Relaxed crystal structures

CsPdBi (P21/m), relaxed in rev-vdW-DF2:
{"group": "P2_1/m", "cell": {"a": 5.257, "b": 4.989, "c": 8.128, "beta": 94.08}, "sites": [["Cs", "2e", 0.2363, 0.25, 0.3459], ["Pd", "2e", 0.8452, 0.25, 0.0049], ["Bi", "2e", 0.3261, 0.25, 0.8853]]}

BiTeI (P-3m1), relaxed in rev-vdW-DF2:
{"group": "P-3m1", "cell": {"a": 4.389, "c": 13.759}, "sites": [["Bi", "2c", 0, 0, 0.2311], ["Te", "2d", "1/3", "2/3", 0.1056], ["I", "2d", "2/3", "1/3", 0.382]]}

BiSI (P-3m1), relaxed in rev-vdW-DF2:
{"group": "P-3m1", "cell": {"a": 4.159, "c": 13.047}, "sites": [["Bi", "2c", 0, 0, 0.2042], ["S", "2d", "1/3", "2/3", 0.1002], ["I", "2d", "2/3", "1/3", 0.3721]]}

BiSeI (P-3m1), relaxed in rev-vdW-DF2:
{"group": "P-3m1", "cell": {"a": 4.239, "c": 13.285}, "sites": [["Bi", "2c", 0, 0, 0.2133], ["Se", "2d", "1/3", "2/3", 0.099], ["I", "2d", "2/3", "1/3", 0.3755]]}

BiSeI (P321), relaxed in rev-vdW-DF2:
{"group": "P321", "cell": {"a": 11.148, "c": 14.172}, "sites": [["Bi", "2c", 0, 0, 0.222], ["Bi", "6g", 0.1422, 0.4305, 0.2214], ["Bi", "6g", 0.858, 0.5702, 0.2192], ["Se", "2d", "1/3", "2/3", 0.1114], ["Se", "6g", 0.4747, 0.0967, 0.111], ["Se", "6g", 0.1882, 0.2409, 0.1149], ["I", "2d", "2/3", "1/3", 0.3731], ["I", "6g", 0.8109, 0.7586, 0.3715], ["I", "6g", 0.5259, 0.9032, 0.3751]]}

BiSeI (P321), relaxed in rev-vdW-DF2:
{"group": "P321", "cell": {"a": 15.196, "c": 14.237}, "sites": [["Bi", "2c", 0, 0, 0.22], ["Bi", "6g", 0.0771, 0.3072, 0.2221], ["Bi", "6g", 0.1551, 0.6167, 0.2204], ["Bi", "6g", 0.3082, 0.2311, 0.2197], ["Bi", "6g", 0.5388, 0.1545, 0.2206], ["Se", "2d", "1/3", "2/3", 0.1107], ["Se", "6g", 0.4096, 0.9728, 0.1162], ["Se", "6g", 0.4879, 0.2828, 0.112], ["Se", "6g", 0.6421, 0.8981, 0.1127], ["Se", "6g", 0.8721, 0.8196, 0.1134], ["I", "2d", "2/3", "1/3", 0.3742], ["I", "6g", 0.7437, 0.6419, 0.3737], ["I", "6g", 0.8204, 0.9483, 0.3725], ["I", "6g", 0.9735, 0.5631, 0.3705], ["I", "6g", 0.2048, 0.4878, 0.3738]]}

BiSeBr (P-3m1), relaxed in rev-vdW-DF2:
{"group": "P-3m1", "cell": {"a": 4.157, "c": 12.663}, "sites": [["Bi", "2c", 0, 0, 0.2312], ["Se", "2d", "1/3", "2/3", 0.1072], ["Br", "2d", "2/3", "1/3", 0.3825]]}

BiSeI (P3m1), relaxed in rev-vdW-DF2:
{"group": "P3m1", "cell": {"a": 4.23, "c": 6.706}, "sites": [["Bi", "1a", 0, 0, 0], ["Se", "1c", "2/3", "1/3", 0.7736], ["I", "1b", "1/3", "2/3", 0.3223]]}
